Relaxed structures from a DFT study of a free-standing 1.22 nm thick (11-20) film of Ru (P63/mmc); 9 atomic layers

They can include metastable forms, forms that only their symmetry keeps from distorting, and reference structures, such as a clean host or a free molecule. Many lattices were held, and may come from another functional.

A film (18 Ru atoms), relaxed in PBEsol:
18
Lattice="4.2646 0 0 0 4.6915 0 0 0 25.8" pbc="T T F"
Ru 3.198 0.755 7.632
Ru 1.066 3.937 7.632
Ru 1.066 1.606 8.87
Ru 3.198 3.086 8.87
Ru 3.198 0.78 10.206
Ru 1.066 3.911 10.206
Ru 1.066 1.565 11.561
Ru 3.198 3.127 11.561
Ru 3.198 0.777 12.9
Ru 1.066 3.914 12.9
Ru 1.066 1.565 14.239
Ru 3.198 3.127 14.239
Ru 3.198 0.78 15.594
Ru 1.066 3.911 15.594
Ru 1.066 1.606 16.93
Ru 3.198 3.086 16.93
Ru 3.198 0.755 18.168
Ru 1.066 3.937 18.168

A film (18 Ru atoms), relaxed in r2SCAN:
18
Lattice="4.2646 0 0 0 4.6915 0 0 0 25.8" pbc="T T F"
Ru 3.198 0.77 7.573
Ru 1.066 3.921 7.573
Ru 1.066 1.606 8.831
Ru 3.198 3.086 8.831
Ru 3.198 0.782 10.178
Ru 1.066 3.91 10.178
Ru 1.066 1.564 11.55
Ru 3.198 3.128 11.55
Ru 3.198 0.778 12.9
Ru 1.066 3.913 12.9
Ru 1.066 1.564 14.25
Ru 3.198 3.128 14.25
Ru 3.198 0.782 15.622
Ru 1.066 3.91 15.622
Ru 1.066 1.606 16.969
Ru 3.198 3.086 16.969
Ru 3.198 0.77 18.227
Ru 1.066 3.921 18.227

A film (18 Ru atoms, net moment 4.2 μB), relaxed in r2SCAN:
18
Lattice="4.2646 0 0 0 4.6915 0 0 0 25.8" pbc="T T F"
Ru 3.198 0.77 7.578
Ru 1.066 3.922 7.578
Ru 1.066 1.599 8.832
Ru 3.198 3.092 8.832
Ru 3.198 0.781 10.176
Ru 1.066 3.91 10.176
Ru 1.066 1.565 11.55
Ru 3.198 3.127 11.55
Ru 3.198 0.782 12.9
Ru 1.066 3.91 12.9
Ru 1.066 1.565 14.25
Ru 3.198 3.127 14.25
Ru 3.198 0.781 15.624
Ru 1.066 3.91 15.624
Ru 1.066 1.599 16.968
Ru 3.198 3.092 16.968
Ru 3.198 0.77 18.222
Ru 1.066 3.922 18.222
